Relaxed structures from a DFT study of Co at the Σ7 (0001) twist grain boundary in hcp Ru

They can include metastable forms and reference structures, such as a clean host or a free molecule. Learned potentials proposed many of the starting structures, and made any amorphous part.

A periodic cell (CoRu251, net moment 2 μB), relaxed in r2SCAN with the first 42 atoms held:
252
Lattice="12.3917 0 0 -6.1959 10.7316 0 0 0 25.8435" pbc="T T T"
Ru 8.261 0 1.094
Ru 2.065 3.577 1.094
Ru -4.131 7.154 1.094
Ru 5.596 0.525 1.155
Ru 2.943 1.006 1.155
Ru 0.365 1.547 1.186
Ru 10.049 2.046 1.155
Ru 7.354 2.487 1.186
Ru 4.674 3.119 1.186
Ru -0.6 4.102 1.155
Ru 9.139 4.584 1.155
Ru 6.561 5.124 1.186
Ru 3.853 5.623 1.155
Ru 1.158 6.065 1.186
Ru -1.523 6.697 1.186
Ru 5.596 7.679 1.155
Ru 2.943 8.161 1.155
Ru 0.365 8.702 1.186
Ru -2.343 9.2 1.155
Ru -5.039 9.642 1.186
Ru 4.674 10.274 1.186
Ru 4.131 0 24.749
Ru 6.796 0.525 24.688
Ru 9.449 1.006 24.688
Ru -0.365 1.547 24.658
Ru 2.343 2.046 24.688
Ru 5.038 2.487 24.658
Ru 7.718 3.119 24.658
Ru -2.065 3.577 24.749
Ru 0.6 4.102 24.688
Ru 3.253 4.584 24.688
Ru 5.831 5.124 24.658
Ru 8.539 5.623 24.688
Ru -1.158 6.065 24.658
Ru 1.522 6.697 24.658
Ru 4.131 7.154 24.749
Ru 6.796 7.679 24.688
Ru -2.943 8.161 24.688
Ru -0.365 8.702 24.658
Ru 2.343 9.2 24.688
Ru 5.038 9.642 24.658
Ru -4.674 10.274 24.658
Ru 4.129 0 3.3
Ru 1.484 0.495 3.256
Ru 11.22 1.04 3.256
Ru 8.563 1.527 3.256
Ru 5.881 2.044 3.256
Ru 3.235 2.551 3.257
Ru 0.59 3.076 3.256
Ru -2.067 3.577 3.304
Ru 7.681 4.071 3.255
Ru 5.024 4.616 3.256
Ru 2.367 5.104 3.258
Ru -0.316 5.621 3.255
Ru -2.961 6.128 3.256
Ru 6.786 6.653 3.257
Ru 4.129 7.154 3.3
Ru 1.485 7.649 3.256
Ru -1.172 8.194 3.256
Ru -3.829 8.681 3.257
Ru 5.88 9.198 3.256
Ru 3.235 9.706 3.257
Ru 0.59 10.23 3.257
Ru 8.26 0 5.366
Ru 5.605 0.508 5.382
Ru 2.952 1.022 5.382
Ru 0.301 1.533 5.398
Ru 10.029 2.045 5.381
Ru 7.373 2.549 5.398
Ru 4.716 3.072 5.394
Ru 2.064 3.576 5.366
Ru -0.591 4.085 5.382
Ru 9.148 4.6 5.382
Ru 6.497 5.109 5.393
Ru 3.834 5.623 5.382
Ru 1.176 6.126 5.393
Ru -1.48 6.648 5.398
Ru -4.131 7.154 5.366
Ru 5.604 7.663 5.382
Ru 2.952 8.176 5.382
Ru 0.301 8.687 5.394
Ru -2.363 9.2 5.381
Ru -5.02 9.703 5.394
Ru 4.716 10.226 5.393
Ru 1.475 0.505 7.533
Ru 11.209 1.029 7.533
Ru 8.556 1.531 7.542
Ru 5.891 2.044 7.533
Ru 3.239 2.554 7.543
Ru 0.587 3.068 7.543
Ru 7.675 4.083 7.533
Ru 5.017 4.604 7.533
Ru 2.359 5.109 7.545
Ru -0.305 5.617 7.532
Ru -2.956 6.13 7.543
Ru 6.783 6.644 7.545
Ru 1.475 7.658 7.532
Ru -1.179 8.181 7.533
Ru -3.836 8.684 7.543
Ru 5.891 9.199 7.532
Ru 3.242 9.708 7.545
Ru 0.589 10.223 7.543
Ru 4.128 -0.001 7.558
Ru 10.324 3.576 7.562
Ru 4.128 7.153 7.56
Ru 8.26 -0.001 9.624
Ru 2.062 3.577 9.624
Ru 8.258 7.152 9.624
Ru 5.601 0.503 9.665
Ru 2.955 1.022 9.665
Ru 0.31 1.532 9.67
Ru 10.02 2.064 9.673
Ru 7.365 2.538 9.669
Ru 4.706 3.08 9.669
Ru -0.606 4.069 9.673
Ru 9.167 4.595 9.674
Ru 6.512 5.111 9.667
Ru 3.831 5.625 9.67
Ru 1.167 6.11 9.666
Ru -1.487 6.657 9.67
Ru 5.601 7.66 9.671
Ru 2.953 8.175 9.67
Ru 0.312 8.689 9.669
Ru -2.368 9.203 9.665
Ru -5.026 9.689 9.669
Ru 4.705 10.238 9.667
Ru 1.52 0.454 11.738
Ru 11.223 1.102 11.742
Ru 5.825 2.029 11.739
Ru 7.73 4.033 11.743
Ru 5.054 4.662 11.737
Ru -0.376 5.593 11.743
Ru 1.507 7.595 11.738
Ru -1.161 8.243 11.737
Ru 5.819 9.202 11.739
Ru 4.128 -0.001 11.826
Ru 8.528 1.532 11.767
Ru 3.235 2.57 11.767
Ru 0.601 3.044 11.767
Co 10.324 3.576 11.822
Ru 2.339 5.107 11.768
Ru -2.942 6.152 11.767
Ru 6.794 6.628 11.768
Ru 4.128 7.154 11.83
Ru -3.85 8.673 11.768
Ru 3.248 9.725 11.768
Ru 0.605 10.217 11.767
Ru 2.071 3.582 14.017
Ru -4.133 7.158 14.018
Ru 2.069 10.728 14.017
Ru 10.872 0.462 14.112
Ru 1.161 1.093 14.104
Ru 3.859 1.531 14.077
Ru 6.565 2.029 14.103
Ru 9.153 2.579 14.057
Ru -0.612 3.058 14.057
Ru 4.675 4.034 14.107
Ru 7.36 4.667 14.112
Ru -2.338 5.095 14.057
Ru 0.366 5.605 14.111
Ru 2.944 6.149 14.077
Ru 5.597 6.628 14.077
Ru -1.521 7.613 14.105
Ru 1.159 8.247 14.106
Ru 3.858 8.687 14.076
Ru 6.567 9.184 14.105
Ru -3.251 9.728 14.077
Ru -0.6 10.205 14.078
Ru 4.133 0.001 16.219
Ru 6.79 0.503 16.176
Ru 9.433 1.031 16.172
Ru -0.312 1.539 16.172
Ru 2.371 2.052 16.177
Ru 5.029 2.54 16.175
Ru 7.688 3.082 16.172
Ru -2.063 3.578 16.214
Ru 0.591 4.076 16.173
Ru 3.239 4.604 16.177
Ru 5.883 5.112 16.174
Ru 8.571 5.628 16.173
Ru -1.171 6.114 16.172
Ru 1.489 6.662 16.174
Ru 4.133 7.156 16.219
Ru 6.79 7.656 16.177
Ru -2.957 8.181 16.177
Ru -0.312 8.688 16.175
Ru 2.372 9.206 16.177
Ru 5.029 9.693 16.174
Ru -4.708 10.239 16.175
Ru 8.263 0 18.284
Ru 10.914 0.506 18.307
Ru 1.178 1.029 18.313
Ru 3.836 1.532 18.301
Ru 6.499 2.044 18.312
Ru 9.151 2.556 18.299
Ru -0.591 3.069 18.3
Ru 2.067 3.578 18.285
Ru 4.719 4.083 18.313
Ru 7.375 4.605 18.308
Ru -2.36 5.107 18.3
Ru 0.303 5.621 18.308
Ru 2.954 6.132 18.302
Ru 5.606 6.646 18.302
Ru -4.129 7.155 18.285
Ru -1.478 7.66 18.312
Ru 1.178 8.182 18.313
Ru 3.835 8.686 18.302
Ru 6.499 9.199 18.313
Ru -3.242 9.709 18.301
Ru -0.59 10.222 18.301
Ru 4.132 0 20.478
Ru 6.788 0.51 20.461
Ru 9.44 1.024 20.461
Ru -0.301 1.534 20.45
Ru 2.363 2.046 20.461
Ru 5.02 2.55 20.451
Ru 7.676 3.072 20.45
Ru -2.064 3.578 20.477
Ru 0.592 4.087 20.461
Ru 3.244 4.601 20.462
Ru 5.896 5.111 20.45
Ru 8.559 5.623 20.461
Ru -1.176 6.127 20.45
Ru 1.48 6.649 20.45
Ru 4.132 7.155 20.479
Ru 6.788 7.664 20.462
Ru -2.952 8.178 20.462
Ru -0.301 8.688 20.451
Ru 2.363 9.201 20.462
Ru 5.02 9.705 20.45
Ru -4.716 10.227 20.451
Ru 8.261 0 22.545
Ru 2.065 3.577 22.545
Ru -4.131 7.154 22.545
Ru 10.906 0.494 22.588
Ru 1.171 1.039 22.588
Ru 3.827 1.527 22.587
Ru 6.51 2.043 22.588
Ru 9.155 2.551 22.587
Ru -0.592 3.076 22.587
Ru 4.71 4.071 22.588
Ru 7.367 4.616 22.589
Ru -2.369 5.104 22.587
Ru 0.314 5.62 22.588
Ru 2.959 6.128 22.587
Ru 5.605 6.653 22.587
Ru -1.486 7.648 22.588
Ru 1.171 8.193 22.588
Ru 3.827 8.681 22.587
Ru 6.51 9.197 22.588
Ru -3.237 9.705 22.587
Ru -0.591 10.23 22.587

A periodic cell (CoRu251, net moment 1.4 μB), relaxed in r2SCAN with the first 42 atoms held:
252
Lattice="12.3917 0 0 -6.1959 10.7316 0 0 0 25.8435" pbc="T T T"
Ru 8.261 0 1.094
Ru 2.065 3.577 1.094
Ru -4.131 7.154 1.094
Ru 5.596 0.525 1.155
Ru 2.943 1.006 1.155
Ru 0.365 1.547 1.186
Ru 10.049 2.046 1.155
Ru 7.354 2.487 1.186
Ru 4.674 3.119 1.186
Ru -0.6 4.102 1.155
Ru 9.139 4.584 1.155
Ru 6.561 5.124 1.186
Ru 3.853 5.623 1.155
Ru 1.158 6.065 1.186
Ru -1.523 6.697 1.186
Ru 5.596 7.679 1.155
Ru 2.943 8.161 1.155
Ru 0.365 8.702 1.186
Ru -2.343 9.2 1.155
Ru -5.039 9.642 1.186
Ru 4.674 10.274 1.186
Ru 4.131 0 24.749
Ru 6.796 0.525 24.688
Ru 9.449 1.006 24.688
Ru -0.365 1.547 24.658
Ru 2.343 2.046 24.688
Ru 5.038 2.487 24.658
Ru 7.718 3.119 24.658
Ru -2.065 3.577 24.749
Ru 0.6 4.102 24.688
Ru 3.253 4.584 24.688
Ru 5.831 5.124 24.658
Ru 8.539 5.623 24.688
Ru -1.158 6.065 24.658
Ru 1.522 6.697 24.658
Ru 4.131 7.154 24.749
Ru 6.796 7.679 24.688
Ru -2.943 8.161 24.688
Ru -0.365 8.702 24.658
Ru 2.343 9.2 24.688
Ru 5.038 9.642 24.658
Ru -4.674 10.274 24.658
Ru 4.131 0.003 3.299
Ru 1.486 0.496 3.255
Ru 11.221 1.042 3.256
Ru 8.564 1.53 3.262
Ru 5.882 2.046 3.256
Ru 3.236 2.554 3.256
Ru 0.591 3.079 3.257
Ru -2.066 3.58 3.3
Ru 7.683 4.074 3.256
Ru 5.026 4.619 3.255
Ru 2.368 5.107 3.257
Ru -0.314 5.623 3.26
Ru -2.959 6.13 3.257
Ru 6.788 6.654 3.26
Ru 4.132 7.157 3.3
Ru 1.486 7.651 3.255
Ru -1.171 8.196 3.256
Ru -3.828 8.683 3.257
Ru 5.882 9.2 3.256
Ru 3.237 9.709 3.257
Ru 0.592 10.233 3.257
Ru 8.264 0.005 5.367
Ru 5.608 0.514 5.381
Ru 2.955 1.027 5.381
Ru 0.304 1.537 5.395
Ru 10.033 2.051 5.385
Ru 7.374 2.555 5.395
Ru 4.719 3.075 5.394
Ru 2.067 3.582 5.365
Ru -0.59 4.088 5.384
Ru 9.152 4.603 5.387
Ru 6.5 5.112 5.396
Ru 3.838 5.627 5.381
Ru 1.179 6.13 5.395
Ru -1.478 6.655 5.394
Ru -4.126 7.158 5.368
Ru 5.608 7.667 5.383
Ru 2.955 8.181 5.38
Ru 0.304 8.691 5.392
Ru -2.36 9.205 5.383
Ru -5.016 9.706 5.393
Ru 4.719 10.232 5.393
Ru 1.482 0.508 7.531
Ru 11.217 1.038 7.532
Ru 8.557 1.538 7.545
Ru 5.896 2.052 7.532
Ru 3.242 2.563 7.543
Ru 0.592 3.075 7.542
Ru 7.694 4.094 7.53
Ru 5.023 4.61 7.532
Ru 2.368 5.116 7.542
Ru -0.299 5.629 7.532
Ru -2.951 6.121 7.54
Ru 6.789 6.652 7.543
Ru 1.482 7.667 7.53
Ru -1.176 8.189 7.532
Ru -3.83 8.691 7.542
Ru 5.894 9.208 7.53
Ru 3.245 9.716 7.542
Ru 0.592 10.227 7.543
Ru 4.136 0.01 7.559
Ru -2.078 3.597 7.559
Ru 4.133 7.16 7.558
Ru 8.265 0.007 9.624
Ru 2.061 3.587 9.623
Ru -4.121 7.149 9.62
Ru 5.615 0.518 9.668
Ru 2.965 1.035 9.664
Ru 0.319 1.542 9.668
Ru 10.02 2.073 9.664
Ru 7.377 2.555 9.671
Ru 4.715 3.091 9.668
Ru -0.602 4.091 9.664
Co 9.168 4.617 9.656
Ru 6.535 5.118 9.665
Ru 3.844 5.633 9.667
Ru 1.178 6.123 9.666
Ru -1.488 6.659 9.665
Ru 5.607 7.666 9.664
Ru 2.966 8.189 9.666
Ru 0.314 8.688 9.667
Ru -2.362 9.213 9.666
Ru -5.018 9.691 9.666
Ru 4.71 10.258 9.667
Ru 1.529 0.462 11.734
Ru 11.237 1.106 11.734
Ru 5.84 2.044 11.74
Ru 7.768 4.067 11.711
Ru 5.054 4.678 11.736
Ru -0.355 5.62 11.731
Ru -2.947 6.136 11.748
Ru 1.528 7.62 11.736
Ru -1.152 8.254 11.737
Ru 5.835 9.199 11.734
Ru 4.139 0.012 11.826
Ru 8.541 1.54 11.764
Ru 3.257 2.581 11.767
Ru 0.602 3.063 11.762
Ru -2.059 3.593 11.833
Ru 2.352 5.117 11.763
Ru 6.797 6.642 11.76
Ru 4.136 7.161 11.828
Ru -3.848 8.693 11.761
Ru 3.259 9.737 11.769
Ru 0.603 10.212 11.765
Ru 2.061 3.568 14.014
Ru 8.265 7.14 14.002
Ru 2.063 10.723 14.016
Ru 10.865 0.443 14.105
Ru 1.152 1.078 14.105
Ru 3.846 1.523 14.076
Ru 6.557 2.015 14.108
Ru 9.133 2.559 14.077
Ru -0.612 3.039 14.062
Ru 4.665 4.021 14.103
Ru 7.341 4.641 14.09
Ru -2.351 5.1 14.071
Ru 0.36 5.596 14.105
Ru 2.941 6.14 14.077
Ru 5.59 6.617 14.073
Ru -1.527 7.598 14.101
Ru 1.153 8.232 14.107
Ru 3.848 8.677 14.078
Ru 6.556 9.172 14.105
Ru -3.256 9.715 14.074
Ru -0.606 10.194 14.074
Ru 6.783 0.491 16.178
Ru 9.43 1.017 16.175
Ru -0.319 1.525 16.175
Ru 2.363 2.042 16.175
Ru 5.021 2.529 16.174
Ru 7.678 3.073 16.173
Ru 10.323 3.57 16.217
Ru 0.586 4.068 16.175
Ru 3.233 4.595 16.174
Ru 5.878 5.101 16.172
Ru 8.557 5.617 16.169
Ru -1.175 6.105 16.172
Ru 1.481 6.65 16.175
Ru 4.129 7.146 16.218
Ru 6.785 7.644 16.174
Ru -2.963 8.17 16.172
Ru -0.32 8.679 16.175
Ru 2.365 9.196 16.176
Ru 5.022 9.684 16.175
Ru -4.714 10.228 16.173
Ru -2.069 10.723 16.217
Ru 10.91 0.498 18.313
Ru 1.173 1.02 18.311
Ru 3.83 1.524 18.3
Ru 6.494 2.036 18.312
Ru 9.146 2.547 18.3
Ru -0.595 3.06 18.3
Ru 2.062 3.571 18.284
Ru 4.714 4.076 18.311
Ru 7.369 4.598 18.311
Ru -2.367 5.101 18.3
Ru 0.297 5.613 18.313
Ru 2.949 6.125 18.3
Ru 5.602 6.637 18.301
Ru 8.258 7.146 18.281
Ru -1.483 7.652 18.311
Ru 1.173 8.174 18.312
Ru 3.831 8.678 18.301
Ru 6.495 9.19 18.312
Ru -3.246 9.701 18.3
Ru -0.595 10.215 18.302
Ru 2.062 10.724 18.284
Ru 7.673 3.068 20.449
Ru -1.179 6.122 20.449
Ru -4.718 10.222 20.45
Ru 6.785 0.505 20.461
Ru 9.437 1.018 20.461
Ru -0.303 1.529 20.45
Ru 2.36 2.042 20.461
Ru 5.017 2.545 20.45
Ru 10.325 3.573 20.478
Ru 0.589 4.082 20.461
Ru 3.241 4.596 20.462
Ru 5.893 5.106 20.45
Ru 8.556 5.619 20.461
Ru 1.477 6.644 20.45
Ru 4.129 7.15 20.478
Ru 6.786 7.659 20.46
Ru -2.955 8.172 20.461
Ru -0.304 8.683 20.45
Ru 2.36 9.196 20.461
Ru 5.017 9.699 20.451
Ru -2.067 10.727 20.478
Ru 2.064 3.574 22.545
Ru 8.26 7.151 22.544
Ru 2.064 10.729 22.545
Ru 10.905 0.492 22.588
Ru 1.169 1.036 22.588
Ru 3.826 1.524 22.587
Ru 6.509 2.041 22.588
Ru 9.153 2.549 22.587
Ru -0.593 3.073 22.586
Ru 4.709 4.069 22.588
Ru 7.365 4.613 22.588
Ru -2.37 5.101 22.587
Ru 0.313 5.618 22.588
Ru 2.958 6.126 22.587
Ru 5.603 6.65 22.587
Ru -1.487 7.646 22.588
Ru 1.169 8.191 22.588
Ru 3.826 8.678 22.587
Ru 6.509 9.195 22.588
Ru -3.239 9.703 22.587
Ru -0.593 10.228 22.587

A periodic cell (CoRu251, net moment 1.2 μB), relaxed in r2SCAN with the first 42 atoms held:
252
Lattice="12.3917 0 0 -6.1959 10.7316 0 0 0 25.8435" pbc="T T T"
Ru 8.261 0 1.094
Ru 2.065 3.577 1.094
Ru -4.131 7.154 1.094
Ru 5.596 0.525 1.155
Ru 2.943 1.006 1.155
Ru 0.365 1.547 1.186
Ru 10.049 2.046 1.155
Ru 7.354 2.487 1.186
Ru 4.674 3.119 1.186
Ru -0.6 4.102 1.155
Ru 9.139 4.584 1.155
Ru 6.561 5.124 1.186
Ru 3.853 5.623 1.155
Ru 1.158 6.065 1.186
Ru -1.523 6.697 1.186
Ru 5.596 7.679 1.155
Ru 2.943 8.161 1.155
Ru 0.365 8.702 1.186
Ru -2.343 9.2 1.155
Ru -5.039 9.642 1.186
Ru 4.674 10.274 1.186
Ru 4.131 0 24.749
Ru 6.796 0.525 24.688
Ru 9.449 1.006 24.688
Ru -0.365 1.547 24.658
Ru 2.343 2.046 24.688
Ru 5.038 2.487 24.658
Ru 7.718 3.119 24.658
Ru -2.065 3.577 24.749
Ru 0.6 4.102 24.688
Ru 3.253 4.584 24.688
Ru 5.831 5.124 24.658
Ru 8.539 5.623 24.688
Ru -1.158 6.065 24.658
Ru 1.522 6.697 24.658
Ru 4.131 7.154 24.749
Ru 6.796 7.679 24.688
Ru -2.943 8.161 24.688
Ru -0.365 8.702 24.658
Ru 2.343 9.2 24.688
Ru 5.038 9.642 24.658
Ru -4.674 10.274 24.658
Ru 4.131 0.004 3.304
Ru 1.486 0.497 3.256
Ru 11.221 1.042 3.255
Ru 8.563 1.53 3.258
Ru 5.881 2.046 3.256
Ru 3.237 2.554 3.257
Ru 0.592 3.078 3.257
Ru -2.065 3.58 3.299
Ru 7.681 4.074 3.259
Ru 5.024 4.618 3.256
Ru 2.368 5.107 3.261
Ru -0.315 5.623 3.255
Ru -2.96 6.131 3.257
Ru 6.787 6.655 3.257
Ru 4.13 7.156 3.3
Ru 1.486 7.651 3.255
Ru -1.171 8.197 3.256
Ru -3.828 8.684 3.257
Ru 5.881 9.2 3.256
Ru 3.236 9.708 3.257
Ru 0.59 10.233 3.257
Ru 8.263 0.004 5.366
Ru 5.607 0.515 5.385
Ru 2.953 1.029 5.385
Ru 0.303 1.537 5.395
Ru 10.03 2.051 5.381
Ru 7.373 2.551 5.396
Ru 4.718 3.076 5.399
Ru 2.067 3.58 5.368
Ru -0.589 4.09 5.381
Ru 9.15 4.603 5.382
Ru 6.497 5.116 5.395
Ru 3.837 5.628 5.384
Ru 1.178 6.13 5.394
Ru -1.478 6.654 5.392
Ru -4.13 7.158 5.365
Ru 5.606 7.667 5.383
Ru 2.954 8.18 5.381
Ru 0.302 8.693 5.393
Ru -2.361 9.206 5.384
Ru -5.016 9.708 5.393
Ru 4.718 10.231 5.392
Ru 1.481 0.515 7.532
Ru 11.212 1.036 7.532
Ru 8.558 1.537 7.541
Ru 5.882 2.062 7.531
Ru 3.259 2.567 7.542
Ru 0.593 3.073 7.543
Ru 7.676 4.089 7.531
Ru 5.015 4.595 7.531
Ru 2.361 5.116 7.543
Ru -0.302 5.629 7.53
Ru -2.952 6.139 7.541
Ru 6.785 6.652 7.542
Ru 1.477 7.669 7.531
Ru -1.177 8.189 7.531
Ru -3.835 8.69 7.543
Ru 5.897 9.207 7.532
Ru 3.244 9.712 7.542
Ru 0.592 10.232 7.543
Ru 4.13 0.007 7.562
Ru -2.062 3.584 7.558
Ru 4.132 7.159 7.558
Ru 8.264 0.009 9.624
Ru 2.081 3.583 9.623
Ru 8.257 7.154 9.624
Ru 5.601 0.522 9.669
Ru 2.975 1.048 9.669
Ru 0.316 1.542 9.669
Ru 10.016 2.06 9.665
Ru 7.357 2.551 9.663
Co 4.709 3.103 9.652
Ru -0.58 4.086 9.665
Ru 9.16 4.612 9.664
Ru 6.505 5.109 9.664
Ru 3.831 5.623 9.663
Ru 1.171 6.125 9.666
Ru -1.485 6.67 9.668
Ru 5.606 7.666 9.667
Ru 2.963 8.18 9.664
Ru 0.312 8.708 9.668
Ru -2.367 9.212 9.666
Ru -5.017 9.708 9.666
Ru 4.712 10.246 9.666
Ru 1.529 0.473 11.735
Ru 11.231 1.101 11.736
Ru 5.807 2.082 11.709
Ru 7.721 4.046 11.731
Ru 5.035 4.654 11.713
Ru -0.362 5.62 11.737
Ru 1.518 7.629 11.733
Ru -1.158 8.26 11.739
Ru 5.837 9.199 11.735
Ru 4.134 0.005 11.825
Ru 8.536 1.542 11.766
Ru 3.288 2.609 11.756
Ru 0.6 3.063 11.764
Ru -2.058 3.586 11.825
Ru 2.34 5.12 11.762
Ru -2.94 6.159 11.768
Ru 6.794 6.635 11.762
Ru 4.131 7.164 11.825
Ru -3.855 8.691 11.766
Ru 3.257 9.729 11.765
Ru 0.597 10.223 11.766
Ru 2.068 3.562 14.003
Ru 8.261 7.145 14.015
Ru 2.069 10.72 14.012
Ru 10.87 0.445 14.106
Ru 1.151 1.074 14.106
Ru 3.843 1.521 14.072
Ru 6.558 2.008 14.08
Ru 9.142 2.56 14.076
Ru -0.603 3.04 14.074
Ru 4.672 4.026 14.102
Ru 7.352 4.655 14.105
Ru -2.345 5.1 14.076
Ru 0.365 5.596 14.107
Ru 2.942 6.139 14.078
Ru 5.59 6.609 14.068
Ru -1.524 7.598 14.105
Ru 1.155 8.23 14.109
Ru 3.852 8.676 14.075
Ru 6.559 9.172 14.107
Ru -3.253 9.714 14.077
Ru -0.606 10.193 14.075
Ru 6.786 0.492 16.172
Ru 9.431 1.017 16.174
Ru -0.316 1.525 16.177
Ru 2.365 2.042 16.174
Ru 5.026 2.528 16.164
Ru 7.679 3.07 16.167
Ru 10.325 3.568 16.217
Ru 0.59 4.069 16.177
Ru 3.236 4.594 16.173
Ru 5.88 5.101 16.174
Ru 8.562 5.619 16.176
Ru -1.172 6.106 16.176
Ru 1.485 6.65 16.175
Ru 4.13 7.145 16.218
Ru 6.785 7.644 16.175
Ru -2.96 8.171 16.175
Ru -0.316 8.679 16.177
Ru 2.367 9.197 16.176
Ru 5.024 9.682 16.175
Ru -4.711 10.227 16.175
Ru -2.066 10.724 16.216
Ru 10.911 0.498 18.312
Ru 1.175 1.02 18.312
Ru 3.833 1.525 18.298
Ru 6.495 2.036 18.309
Ru 9.146 2.547 18.299
Ru -0.593 3.061 18.302
Ru 2.064 3.57 18.283
Ru 4.716 4.074 18.31
Ru 7.371 4.595 18.31
Ru -2.364 5.101 18.301
Ru 0.3 5.613 18.313
Ru 2.952 6.124 18.301
Ru 5.603 6.637 18.301
Ru 8.259 7.147 18.284
Ru -1.481 7.652 18.313
Ru 1.176 8.175 18.313
Ru 3.833 8.678 18.301
Ru 6.496 9.19 18.312
Ru -3.244 9.702 18.3
Ru -0.592 10.216 18.301
Ru 2.063 10.725 18.283
Ru 5.018 2.545 20.449
Ru 7.674 3.067 20.449
Ru 5.894 5.105 20.449
Ru 1.478 6.644 20.45
Ru 6.786 0.505 20.461
Ru 9.438 1.018 20.461
Ru -0.302 1.529 20.45
Ru 2.362 2.041 20.461
Ru 10.326 3.572 20.478
Ru 0.591 4.081 20.461
Ru 3.243 4.595 20.461
Ru 8.557 5.618 20.461
Ru -1.178 6.122 20.451
Ru 4.13 7.149 20.478
Ru 6.786 7.659 20.461
Ru -2.954 8.173 20.462
Ru -0.302 8.683 20.45
Ru 2.361 9.196 20.461
Ru 5.018 9.699 20.451
Ru -4.717 10.222 20.45
Ru -2.066 10.727 20.478
Ru 2.064 3.574 22.544
Ru 8.26 7.151 22.545
Ru 2.064 10.729 22.545
Ru 10.905 0.492 22.588
Ru 1.17 1.036 22.588
Ru 3.827 1.524 22.586
Ru 6.509 2.041 22.587
Ru 9.154 2.548 22.587
Ru -0.592 3.073 22.587
Ru 4.709 4.069 22.588
Ru 7.366 4.613 22.588
Ru -2.37 5.101 22.587
Ru 0.314 5.618 22.588
Ru 2.958 6.125 22.587
Ru 5.604 6.65 22.587
Ru -1.486 7.646 22.588
Ru 1.17 8.191 22.588
Ru 3.826 8.678 22.587
Ru 6.509 9.195 22.588
Ru -3.238 9.703 22.587
Ru -0.592 10.228 22.586
